Relaxed structures from a DFT study of an O vacancy holding one H in amorphous InGaZnO4 (cooled at 270 K/ps)

They can include metastable forms and reference structures, such as a clean host or a free molecule. Learned potentials proposed many of the starting structures, and made any amorphous part.

A periodic cell (Ga24HIn24O95Zn24, charge -1), relaxed in HSE06:
168
Lattice="13.0612 0 0 0 13.0612 0 0 0 13.0612" pbc="T T T"
In 2.095 12.307 0.064
O 2.123 4.342 0.231
O 9.294 5.929 0.171
Ga 1.289 2.623 0.265
O 10.733 12.973 0.356
O 12.587 1.872 0.52
In 7.389 7.071 0.454
Ga 6.46 3.991 0.556
O 10.704 9.949 0.559
Ga 11.709 11.446 0.694
O 8.408 8.846 0.813
O 3.333 10.885 0.841
In 11.225 5.95 0.898
O 5.584 8.408 1.135
O 7.762 12.142 1.196
In 6.859 10.242 1.455
H 0.554 9.336 1.701
Ga 11.544 0.945 1.845
O 7.816 3.852 1.811
O 5.084 4.008 1.761
O 1.61 12.992 1.92
In 5.669 0.072 2.022
O 11.44 7.599 1.98
O 11.339 4.331 2.115
O 1.687 2.792 2.166
In 3.113 4.468 2.238
In 9.863 8.994 2.308
O 12.012 12.141 2.425
O 9.828 1.493 2.546
Zn 9.581 3.522 2.511
O 6.825 6.696 2.555
O 5.384 11.182 2.571
Zn 8.588 13.015 2.639
O 3.314 8.498 2.718
O 4.212 1.305 2.794
Ga 5.037 7.65 2.78
Ga 12.745 8.635 2.762
Ga 2.411 1.255 2.851
O 1.365 5.464 2.88
Zn 6.576 4.831 2.994
In 3.418 10.573 2.987
In 0.03 3.85 3.122
O 8.123 10.005 3.258
O 12.315 1.819 3.359
O 4.163 6.123 3.444
In 0.878 11.732 3.473
O 6.939 0.649 3.571
O 11.389 9.621 3.723
Zn 7.56 8.012 3.915
In 2.253 7.092 3.954
O 9.383 7.696 3.98
Zn 4.878 2.515 4.202
O 5.743 8.577 4.247
O 0.447 7.962 4.255
Zn 11.104 11.504 4.297
O 3.32 3.679 4.39
O 9.409 12.458 4.358
O 1.709 0.797 4.497
O 9.665 3.569 4.625
In 9.759 1.435 4.73
O 6.202 4.03 4.699
Ga 12.984 1.373 5.038
O 3.612 11.48 4.974
Ga 10.428 8.606 5.146
O 12.632 12.49 5.116
O 0.102 3.458 5.241
In 8.123 10.851 5.185
Ga 6.588 0.556 5.386
In 4.583 5.283 5.401
Zn 7.939 3.715 5.573
O 4.926 1.234 5.698
O 2.47 5.913 5.8
O 2.731 8.562 5.829
O 10.022 10.281 5.849
Zn 11.235 3.744 5.909
In 3.14 0.202 6.05
O 8.011 1.662 5.962
O 11.32 1.664 6.125
In 2.08 3.758 6.122
Zn 13.03 8.227 6.066
Ga 5.702 8.581 6.078
O 11.277 7.439 6.182
O 7.523 9.029 6.287
Ga 3.182 10.26 6.276
O 6.862 12.039 6.31
O 5.47 6.828 6.528
Zn 0.095 11.733 6.806
O 1.878 1.715 6.856
O 4.823 9.876 7.046
Ga 2.486 7.239 7.1
O 2.019 11.519 7.129
O 4.144 4.142 7.151
O 12.476 9.908 7.155
O 7.754 4.449 7.337
O 10.747 4.642 7.549
O 0.779 7.491 7.683
Zn 10.681 10.799 7.656
Zn 5.973 3.921 7.846
Zn 10.908 6.644 7.84
Zn 5.715 11.401 7.829
Zn 8.004 1.423 7.941
Ga 8.171 8.689 7.999
In 11.019 1.211 8.246
O 1.45 4.12 8.198
O 11.879 12.358 8.172
O 4.195 12.753 8.151
O 6.273 2.082 8.355
O 9.155 7.216 8.413
Ga 9.141 4.362 8.516
Zn 5.525 6.82 8.495
O 9.165 13.06 8.509
Ga 1.366 2.136 8.58
O 3.503 6.823 8.565
O 9.135 10.132 8.608
O 12.594 2.493 8.668
Zn 12.555 4.426 8.748
Ga 4.737 1.331 8.844
In 0.482 9.255 8.764
O 9.414 2.554 8.913
O 6.612 8.342 8.981
In 3.28 4.696 9.111
O 2.543 9.501 9.068
In 2.506 11.66 9.229
O 3.295 2.458 9.401
O 5.414 5.06 9.437
O 11.823 6.036 9.509
O 1.458 0.519 9.575
O 6.339 11.058 9.778
In 8.403 11.676 9.806
Zn 12.735 12.704 9.996
O 0.583 10.999 10.123
O 8.563 5.072 10.208
Zn 8.879 7.082 10.316
In 2.892 7.817 10.345
O 5.164 0.846 10.598
O 11.443 0.902 10.66
Zn 9.493 1.657 10.697
O 2.22 5.789 10.689
O 13.033 8.517 10.653
Ga 6.327 9.134 10.698
Zn 2.901 1.2 10.894
Zn 6.621 4.819 10.852
Ga 11.955 7.085 10.976
O 4.736 8.286 11.154
O 3.169 12.021 11.207
O 8.076 0.462 11.289
O 10.364 7.878 11.395
O 7.778 8.23 11.478
In 5.213 11.977 11.498
O 0.41 3.303 11.588
O 9.132 10.916 11.557
Ga 0.749 9.882 11.652
Ga 6.515 1.367 11.781
Ga 11.94 2.245 11.867
O 10.258 2.971 11.913
Ga 1.113 5.038 11.939
O 6.819 3.108 12.019
Zn 9.303 4.547 11.966
O 2.213 8.867 12.071
Ga 9.435 9.25 12.26
O 12.634 6.043 12.371
O 5.968 10.305 12.364
O 6.397 5.561 12.621
O 2.322 1.27 12.654
O 0.266 11.2 12.84
Zn 8.987 12.434 12.786
O 5.621 0.374 13.048
In 4.093 9.219 12.972

A periodic cell (Ga24HIn24O95Zn24, charge +1), relaxed in r2SCAN:
168
Lattice="13.0612 0 0 0 13.0612 0 0 0 13.0612" pbc="T T T"
O 2.211 4.231 0.235
In 2.192 12.154 0.172
O 10.723 0.018 0.259
Ga 1.323 2.542 0.287
O 9.87 6.008 0.301
O 10.559 10.1 0.419
O 12.59 1.917 0.523
Ga 6.446 4.139 0.494
Ga 11.665 11.526 0.614
O 8.424 8.656 0.7
In 7.987 6.61 0.966
O 3.462 10.755 0.994
O 7.84 12.134 1.143
In 11.78 6.138 1.208
O 5.393 8.551 1.354
In 6.951 10.195 1.394
O 7.934 4.353 1.738
O 12.031 8.09 1.695
Ga 11.484 0.997 1.797
O 5.157 4.115 1.778
H 2.322 8.573 1.795
In 5.726 0.157 1.999
In 10.019 9.011 2.116
O 1.796 12.72 2.124
O 1.694 2.674 2.195
In 3.107 4.388 2.231
O 11.419 4.46 2.286
O 11.941 12.212 2.356
Zn 8.6 0.063 2.528
O 9.778 1.642 2.474
Zn 9.644 3.691 2.539
O 2.775 8.478 2.644
O 5.693 11.308 2.729
O 4.218 1.361 2.759
O 1.283 5.397 2.773
Ga 5.111 7.505 2.812
Ga 2.429 1.155 2.929
O 6.85 6.723 2.876
Ga 12.945 9.068 3.01
In 3.936 10.318 3.023
Zn 6.577 4.737 3.106
In 0.058 3.723 3.188
O 8.139 9.839 3.199
O 12.25 1.763 3.379
O 4.027 6.156 3.429
In 0.829 11.48 3.437
O 6.989 0.835 3.537
O 9.594 7.574 3.671
O 11.287 9.716 3.715
In 2.043 6.927 4.02
Zn 7.757 8.022 4.05
O 5.125 8.816 4.133
Zn 11.068 11.596 4.186
Zn 4.827 2.463 4.259
O 0.227 7.817 4.294
O 9.371 12.489 4.266
O 3.292 3.676 4.409
O 1.713 0.903 4.604
O 9.636 3.609 4.644
O 2.866 11.231 4.606
In 9.706 1.476 4.694
O 6.153 3.962 4.769
Ga 12.936 1.294 5.045
Ga 10.44 8.55 5.014
In 8.087 10.874 5.038
O 12.685 12.386 5.058
Ga 6.593 0.561 5.345
O 0.083 3.386 5.301
In 4.5 5.236 5.416
O 4.85 1.06 5.629
Zn 7.928 3.715 5.639
O 2.351 5.817 5.845
O 2.502 8.464 5.847
O 9.883 10.159 5.807
Zn 11.237 3.706 5.935
Ga 5.5 8.63 5.936
O 7.4 8.854 5.916
O 7.976 1.674 5.978
In 3.031 0.179 6.137
O 11.288 1.587 6.113
Zn 12.94 8.171 6.127
In 2.035 3.674 6.213
O 11.173 7.398 6.156
Ga 2.918 10.191 6.183
O 6.812 11.997 6.212
O 5.353 6.868 6.385
O 4.668 10.048 6.769
Zn 0.02 11.718 6.824
O 1.893 1.702 7.019
O 12.426 9.875 7.138
O 1.968 11.545 7.108
O 4.142 4.116 7.205
Ga 2.331 7.148 7.151
O 7.749 4.47 7.383
O 10.764 4.618 7.558
Zn 10.597 10.764 7.558
Ga 8.112 8.637 7.72
Zn 5.637 11.427 7.744
Zn 10.909 6.619 7.842
O 0.631 7.408 7.769
Zn 5.983 3.936 7.907
Zn 7.958 1.436 7.966
O 9.082 7.182 8.221
O 11.831 12.296 8.191
O 4.133 12.752 8.153
In 10.981 1.18 8.273
O 6.206 2.065 8.319
O 1.427 4.127 8.291
Zn 5.478 6.8 8.368
O 8.974 10.117 8.396
O 9.132 13.04 8.367
Ga 9.163 4.376 8.545
O 3.464 6.804 8.54
O 6.469 8.436 8.6
Ga 1.335 2.137 8.729
O 12.559 2.477 8.703
Zn 12.531 4.419 8.777
In 0.383 9.238 8.805
Ga 4.667 1.342 8.855
O 9.366 2.554 8.933
O 2.478 9.49 8.994
In 3.307 4.678 9.173
In 2.487 11.626 9.283
O 3.255 2.46 9.504
O 5.482 5.141 9.464
O 11.724 5.985 9.579
O 1.447 0.472 9.683
O 6.278 11.073 9.688
In 8.387 11.666 9.679
Zn 12.688 12.654 10.036
Zn 8.96 7.2 10.135
O 8.695 5.169 10.243
O 0.533 10.951 10.189
In 2.86 7.831 10.322
Ga 6.342 9.181 10.357
O 5.099 0.848 10.605
O 11.413 0.886 10.648
O 0.109 8.395 10.707
Zn 9.465 1.772 10.76
O 2.329 5.779 10.752
Zn 6.763 5.026 10.866
Zn 2.908 1.157 10.992
Ga 11.974 7.042 11.043
O 4.781 8.395 10.96
O 7.894 8.527 11.044
O 8.029 0.57 11.244
O 10.403 7.942 11.29
O 3.214 11.869 11.289
O 9.193 11.025 11.425
O 0.54 3.209 11.541
In 5.29 11.992 11.501
Ga 6.466 1.464 11.748
Ga 0.763 9.825 11.711
Ga 11.996 2.236 11.819
O 10.369 3.082 11.85
Zn 9.751 4.829 11.893
Ga 1.207 4.96 11.933
O 6.675 3.225 11.988
O 2.289 8.868 12.123
Ga 9.344 9.291 12.089
O 12.764 5.987 12.39
O 6.064 10.348 12.419
O 6.682 5.763 12.677
Zn 8.983 12.49 12.683
O 2.333 1.124 12.766
In 4.252 9.251 12.823
O 5.636 0.436 13.039
O 0.308 11.096 12.97

A periodic cell (Ga24HIn24O95Zn24, charge +1), relaxed in HSE06:
168
Lattice="13.0612 0 0 0 13.0612 0 0 0 13.0612" pbc="T T T"
In 2.177 12.161 0.181
O 10.735 0.011 0.257
Ga 1.319 2.551 0.292
O 2.193 4.243 0.252
O 9.836 5.979 0.304
O 10.558 10.092 0.435
O 12.587 1.928 0.521
Ga 6.441 4.142 0.506
Ga 11.666 11.518 0.606
O 8.416 8.654 0.712
In 7.972 6.614 0.96
O 3.389 10.716 0.987
In 11.739 6.135 1.176
O 7.86 12.11 1.151
O 5.369 8.559 1.35
In 6.94 10.202 1.389
O 7.918 4.341 1.748
O 11.989 8.06 1.725
Ga 11.488 0.995 1.787
O 5.137 4.127 1.771
H 2.323 8.554 1.802
In 5.706 0.167 2.011
In 9.999 9.016 2.128
O 1.803 12.721 2.136
O 1.699 2.677 2.199
In 3.104 4.386 2.241
O 11.428 4.475 2.287
O 11.951 12.213 2.339
Zn 8.598 0.046 2.541
O 9.788 1.624 2.493
Zn 9.646 3.684 2.546
O 2.779 8.454 2.644
O 5.648 11.308 2.665
O 4.212 1.369 2.768
O 1.306 5.382 2.803
Ga 5.097 7.508 2.802
Ga 2.423 1.158 2.941
O 6.837 6.732 2.852
Ga 12.92 9.053 3.01
In 3.925 10.299 2.999
Zn 6.549 4.752 3.098
In 0.062 3.732 3.184
O 8.121 9.857 3.203
O 12.273 1.77 3.355
O 4.033 6.157 3.44
In 0.842 11.452 3.413
O 6.985 0.796 3.538
O 9.565 7.587 3.674
O 11.268 9.712 3.722
In 2.047 6.92 4.025
Zn 7.729 8.039 4.038
O 5.134 8.82 4.119
Zn 11.095 11.61 4.139
Zn 4.811 2.463 4.286
O 0.257 7.837 4.303
O 9.388 12.478 4.283
O 3.292 3.686 4.426
O 1.724 0.923 4.623
O 9.63 3.589 4.647
O 2.854 11.203 4.567
In 9.7 1.465 4.7
O 6.146 3.972 4.767
Ga 12.935 1.289 5.014
Ga 10.431 8.533 5.013
O 12.711 12.38 5.033
In 8.114 10.864 5.05
Ga 6.597 0.538 5.343
O 0.086 3.388 5.289
In 4.497 5.24 5.421
O 4.853 1.025 5.617
Zn 7.916 3.704 5.638
O 2.353 5.826 5.849
O 9.864 10.107 5.837
Zn 11.237 3.701 5.926
O 2.528 8.471 5.854
Ga 5.49 8.636 5.924
O 7.385 8.855 5.92
O 7.974 1.656 5.972
O 11.293 1.577 6.091
O 11.189 7.387 6.14
Zn 12.945 8.166 6.138
In 3.03 0.203 6.159
In 2.029 3.692 6.212
Ga 2.929 10.203 6.156
O 6.832 11.982 6.207
O 5.337 6.878 6.377
O 4.671 10.06 6.752
Zn 0.029 11.715 6.808
O 1.947 1.739 7.03
Ga 2.352 7.159 7.149
O 1.991 11.558 7.091
O 4.142 4.14 7.209
O 12.444 9.878 7.158
O 7.748 4.449 7.387
O 10.759 4.613 7.555
Zn 10.613 10.739 7.564
Ga 8.107 8.652 7.715
Zn 5.638 11.426 7.744
Zn 10.886 6.611 7.823
O 0.662 7.428 7.773
Zn 5.977 3.923 7.922
Zn 7.964 1.44 7.967
O 9.08 7.205 8.218
O 11.835 12.309 8.168
O 4.139 12.754 8.175
In 10.991 1.182 8.259
O 6.198 2.048 8.31
O 1.437 4.13 8.295
Zn 5.478 6.801 8.358
O 8.976 10.122 8.403
O 9.134 13.053 8.423
Ga 9.162 4.365 8.543
O 3.466 6.806 8.546
O 6.474 8.437 8.608
Ga 1.351 2.148 8.723
O 12.573 2.471 8.673
Zn 12.531 4.417 8.773
In 0.417 9.242 8.806
Ga 4.671 1.341 8.885
O 9.386 2.55 8.921
O 2.496 9.501 9.016
In 3.308 4.683 9.173
In 2.5 11.631 9.284
O 3.269 2.468 9.523
O 5.476 5.141 9.464
O 11.731 5.996 9.567
O 1.466 0.48 9.663
O 6.292 11.076 9.702
In 8.397 11.649 9.69
Zn 12.707 12.668 10.005
Zn 8.956 7.207 10.131
O 8.682 5.167 10.232
O 0.559 10.966 10.172
In 2.891 7.829 10.32
Ga 6.344 9.185 10.357
O 5.121 0.85 10.626
O 11.44 0.901 10.642
Zn 9.492 1.747 10.745
O 0.057 8.44 10.699
O 2.338 5.783 10.756
Zn 6.748 5.012 10.875
Zn 2.9 1.149 10.998
Ga 11.972 7.053 11.029
O 4.788 8.406 10.971
O 7.891 8.537 11.05
O 8.041 0.581 11.274
O 10.388 7.916 11.316
O 3.217 11.897 11.292
O 9.203 11.015 11.428
In 5.288 12.001 11.509
O 0.534 3.231 11.553
Ga 0.772 9.838 11.692
Ga 6.482 1.46 11.774
Ga 11.999 2.247 11.822
O 10.37 3.077 11.841
Zn 9.722 4.809 11.883
Ga 1.211 4.975 11.941
O 6.66 3.222 12.008
O 2.287 8.864 12.09
Ga 9.344 9.284 12.098
O 12.764 6.009 12.386
O 6.033 10.365 12.436
O 6.678 5.759 12.685
Zn 8.987 12.481 12.69
O 2.308 1.121 12.769
In 4.237 9.257 12.822
O 0.306 11.104 12.948
O 5.653 0.429 13.057

A periodic cell (Ga24HIn24O95Zn24, charge +1), relaxed in r2SCAN:
168
Lattice="13.0612 0 0 0 13.0612 0 0 0 13.0612" pbc="T T T"
O 0.403 10.979 0.038
In 2.463 12.307 0.081
O 2.153 4.29 0.216
O 10.636 0.02 0.297
Ga 1.277 2.596 0.26
O 9.579 6.093 0.301
O 12.576 1.864 0.535
Ga 6.493 3.968 0.548
In 7.6 7.011 0.543
O 10.728 10.026 0.456
Ga 11.558 11.579 0.701
O 8.505 8.881 0.815
H 0.645 10.48 0.853
O 3.576 10.797 0.872
In 11.525 6.157 1.11
O 5.719 8.492 1.185
O 7.755 12.196 1.182
In 6.993 10.245 1.554
O 7.894 3.926 1.768
O 5.14 3.985 1.788
In 5.734 0.113 1.917
Ga 11.53 1.039 1.886
O 11.912 7.997 1.874
O 1.864 12.699 2.005
O 1.68 2.693 2.151
In 3.133 4.407 2.211
O 11.402 4.437 2.185
In 10.034 9.025 2.268
O 11.988 12.262 2.372
O 9.836 1.605 2.531
Zn 9.633 3.648 2.518
Zn 8.602 0.082 2.592
O 4.229 1.329 2.638
O 6.876 6.671 2.596
O 3.331 8.4 2.581
Ga 5.103 7.559 2.743
Ga 2.446 1.174 2.829
O 1.373 5.434 2.82
O 5.612 11.281 2.759
In 3.792 10.385 2.922
Zn 6.643 4.787 3.015
Ga 12.963 9.1 3.002
In 0.063 3.809 3.157
O 8.237 9.994 3.279
O 4.182 6.083 3.434
O 6.947 0.863 3.459
O 12.315 1.813 3.454
In 0.799 11.678 3.481
O 11.349 9.731 3.836
In 2.25 7.038 3.913
O 9.471 7.687 3.883
Zn 7.619 8.049 3.904
Zn 4.887 2.513 4.073
O 5.736 8.64 4.151
O 0.483 7.99 4.315
O 9.365 12.533 4.326
O 1.697 0.741 4.449
O 3.3 3.63 4.364
Zn 11.018 11.567 4.443
O 9.681 3.643 4.637
O 2.837 11.237 4.561
In 9.784 1.506 4.73
O 6.203 3.995 4.703
O 12.652 12.442 5.117
Ga 13.031 1.401 5.171
Ga 10.372 8.642 5.169
In 8.075 10.899 5.168
Ga 6.574 0.661 5.268
O 0.073 3.524 5.272
In 4.59 5.249 5.394
O 4.814 1.142 5.528
Zn 7.954 3.761 5.597
O 2.459 5.87 5.767
O 2.849 8.453 5.766
O 7.988 1.723 5.927
Zn 11.234 3.79 5.926
O 9.946 10.316 5.906
Ga 5.603 8.632 5.997
In 3.012 0.234 6.057
In 2.044 3.774 6.108
Zn 12.951 8.145 6.093
Ga 2.995 10.212 6.132
O 11.331 1.667 6.167
O 11.184 7.431 6.197
O 6.801 12.137 6.168
O 7.433 9.061 6.277
O 5.426 6.876 6.493
O 4.739 10.115 6.716
O 1.55 1.66 6.773
Zn 0.016 11.711 6.839
O 4.128 4.097 7.142
Ga 2.481 7.189 7.069
O 1.967 11.502 7.053
O 12.408 9.883 7.161
O 7.736 4.48 7.363
O 10.712 4.637 7.579
Zn 5.637 11.568 7.642
O 0.782 7.471 7.665
Zn 10.595 10.852 7.709
Zn 5.974 3.907 7.849
Zn 7.961 1.36 7.891
Zn 10.8 6.644 7.856
Ga 8.079 8.715 8.003
O 4.019 12.851 8.021
O 1.388 4.128 8.155
O 11.874 12.347 8.22
In 10.963 1.214 8.285
O 6.224 2.036 8.269
O 9.181 12.995 8.318
O 9.023 7.197 8.379
O 3.49 6.809 8.548
Zn 5.515 6.782 8.454
Ga 1.255 2.152 8.569
Ga 9.113 4.338 8.559
Zn 12.509 4.466 8.738
O 9.095 10.093 8.66
Ga 4.657 1.367 8.778
O 12.511 2.527 8.771
In 0.425 9.23 8.758
O 9.313 2.517 8.935
O 6.489 8.398 8.996
In 3.256 4.68 9.092
O 2.492 9.514 9.098
In 2.436 11.672 9.193
O 3.176 2.473 9.305
O 5.433 5.045 9.433
O 6.299 11.517 9.445
O 11.759 6.063 9.513
O 1.409 0.51 9.574
In 8.349 11.732 9.73
Zn 12.678 12.732 10.039
O 0.492 11.009 10.235
O 8.634 5.055 10.283
Zn 8.976 7.051 10.287
In 2.825 7.747 10.347
O 4.941 0.906 10.56
O 0.153 8.393 10.65
O 11.353 0.896 10.684
O 2.169 5.73 10.651
Zn 9.379 1.792 10.772
Ga 6.284 8.72 10.816
Zn 2.849 1.274 10.861
Zn 6.666 4.828 10.854
Ga 11.979 7.079 10.996
O 7.982 0.515 11.223
O 3.154 11.858 11.18
In 5.237 11.888 11.218
O 4.708 7.853 11.256
O 10.43 8.006 11.278
O 7.839 8.046 11.536
O 8.98 10.938 11.536
O 0.419 3.247 11.594
Ga 0.857 9.829 11.608
Ga 6.355 1.34 11.718
Ga 11.905 2.24 11.87
O 10.253 3.039 11.948
Ga 1.113 4.992 11.937
O 6.66 3.07 12
O 5.911 10.137 12.03
Zn 9.502 4.726 12.079
O 2.277 8.838 12.129
Ga 9.432 9.288 12.199
O 12.673 6.039 12.385
O 2.325 1.235 12.65
O 6.584 5.549 12.643
Zn 8.901 12.502 12.699
O 5.527 0.187 12.917
In 4.185 9.077 12.943

A periodic cell (Ga24HIn24O95Zn24, charge +1), relaxed in HSE06:
168
Lattice="13.0612 0 0 0 13.0612 0 0 0 13.0612" pbc="T T T"
O 0.386 10.97 0.023
In 2.444 12.319 0.077
O 2.14 4.299 0.23
O 10.629 0.007 0.304
Ga 1.276 2.603 0.263
O 9.581 6.069 0.302
O 12.576 1.864 0.533
In 7.62 6.998 0.544
O 10.7 10.029 0.476
Ga 6.492 3.977 0.552
Ga 11.55 11.571 0.704
O 8.489 8.872 0.836
H 0.645 10.482 0.832
O 3.487 10.764 0.842
In 11.518 6.152 1.097
O 5.685 8.535 1.199
O 7.754 12.161 1.206
In 6.989 10.232 1.619
O 7.88 3.926 1.782
O 5.123 4.009 1.769
In 5.726 0.111 1.92
Ga 11.529 1.037 1.877
O 11.896 7.985 1.869
O 1.881 12.693 2.018
O 1.689 2.695 2.15
In 3.132 4.41 2.216
O 11.411 4.456 2.197
In 10.028 9.014 2.27
O 11.994 12.265 2.361
O 9.843 1.597 2.548
Zn 9.633 3.647 2.527
Zn 8.603 0.073 2.601
O 4.231 1.333 2.638
O 6.864 6.681 2.567
O 3.322 8.402 2.621
Ga 5.092 7.578 2.749
O 5.55 11.276 2.712
Ga 2.448 1.175 2.836
O 1.387 5.427 2.834
In 3.733 10.395 2.879
Zn 6.608 4.797 3.004
Ga 12.949 9.08 2.996
In 0.072 3.815 3.149
O 8.238 9.989 3.31
O 12.336 1.822 3.423
O 4.186 6.091 3.441
O 6.94 0.828 3.458
In 0.789 11.655 3.454
O 11.338 9.722 3.823
In 2.248 7.033 3.921
O 9.476 7.683 3.88
Zn 7.625 8.02 3.898
Zn 4.867 2.51 4.1
O 5.762 8.62 4.16
O 0.483 7.983 4.306
O 9.375 12.529 4.34
O 3.298 3.644 4.373
Zn 11.029 11.563 4.436
O 1.711 0.767 4.463
O 2.813 11.223 4.534
O 9.673 3.628 4.644
In 9.768 1.5 4.737
O 6.192 4.012 4.702
Ga 13.027 1.401 5.127
O 12.674 12.435 5.093
Ga 10.378 8.637 5.159
In 8.102 10.889 5.193
Ga 6.575 0.639 5.263
O 0.08 3.515 5.257
In 4.582 5.258 5.395
O 4.816 1.113 5.521
Zn 7.939 3.755 5.597
O 2.457 5.876 5.77
O 2.815 8.465 5.782
O 7.979 1.71 5.921
Zn 11.235 3.784 5.918
O 9.965 10.305 5.907
Ga 5.62 8.638 5.997
In 3.008 0.258 6.078
O 11.335 1.656 6.14
In 2.041 3.781 6.108
Zn 12.964 8.139 6.095
Ga 3.003 10.223 6.105
O 11.191 7.448 6.202
O 6.813 12.121 6.159
O 7.441 9.067 6.297
O 5.41 6.887 6.49
O 4.74 10.116 6.699
O 1.593 1.689 6.782
Zn 0.034 11.716 6.828
O 1.992 11.513 7.047
O 4.127 4.119 7.139
Ga 2.485 7.191 7.072
O 12.439 9.89 7.18
O 7.739 4.467 7.368
O 10.715 4.638 7.574
Zn 5.636 11.57 7.636
O 0.791 7.474 7.672
Zn 10.627 10.822 7.716
Zn 7.967 1.377 7.896
Zn 5.97 3.903 7.858
Zn 10.793 6.642 7.851
Ga 8.083 8.722 8.018
O 4.022 12.859 8.034
O 1.398 4.131 8.156
O 11.879 12.359 8.199
In 10.975 1.216 8.266
O 6.216 2.031 8.262
Zn 5.508 6.781 8.446
O 9.031 7.215 8.392
O 9.187 13.021 8.362
Ga 1.271 2.16 8.565
Ga 9.119 4.335 8.557
O 3.485 6.806 8.552
O 12.522 2.52 8.747
Zn 12.512 4.464 8.74
O 9.099 10.108 8.655
Ga 4.661 1.368 8.797
In 0.457 9.224 8.759
O 9.338 2.521 8.927
O 6.494 8.392 9.006
In 3.257 4.679 9.09
O 2.502 9.518 9.129
In 2.44 11.675 9.192
O 3.187 2.482 9.318
O 5.426 5.046 9.434
O 6.314 11.56 9.438
O 11.757 6.063 9.52
O 1.424 0.516 9.557
In 8.356 11.731 9.732
Zn 12.694 12.743 10.012
O 0.517 11.021 10.223
O 8.629 5.054 10.275
Zn 8.974 7.051 10.298
In 2.848 7.732 10.351
O 4.96 0.92 10.575
O 0.105 8.43 10.644
O 11.379 0.904 10.686
O 2.178 5.727 10.655
Zn 9.415 1.764 10.757
Ga 6.274 8.699 10.82
Zn 2.856 1.256 10.862
Zn 6.652 4.818 10.859
Ga 11.972 7.088 10.995
O 7.995 0.523 11.244
O 3.158 11.911 11.172
In 5.236 11.906 11.199
O 4.71 7.821 11.271
O 10.417 7.992 11.31
O 7.832 8.051 11.549
O 8.973 10.928 11.532
O 0.414 3.265 11.61
Ga 0.863 9.832 11.59
Ga 6.373 1.338 11.734
Ga 11.911 2.247 11.874
O 10.259 3.032 11.943
Ga 1.118 5.003 11.945
O 6.642 3.07 12.017
O 5.852 10.133 11.969
Zn 9.492 4.709 12.064
O 2.278 8.832 12.098
Ga 9.417 9.285 12.211
O 12.678 6.056 12.386
O 2.308 1.233 12.649
O 6.605 5.549 12.646
Zn 8.886 12.481 12.714
O 5.554 0.174 12.922
In 4.184 9.085 12.919
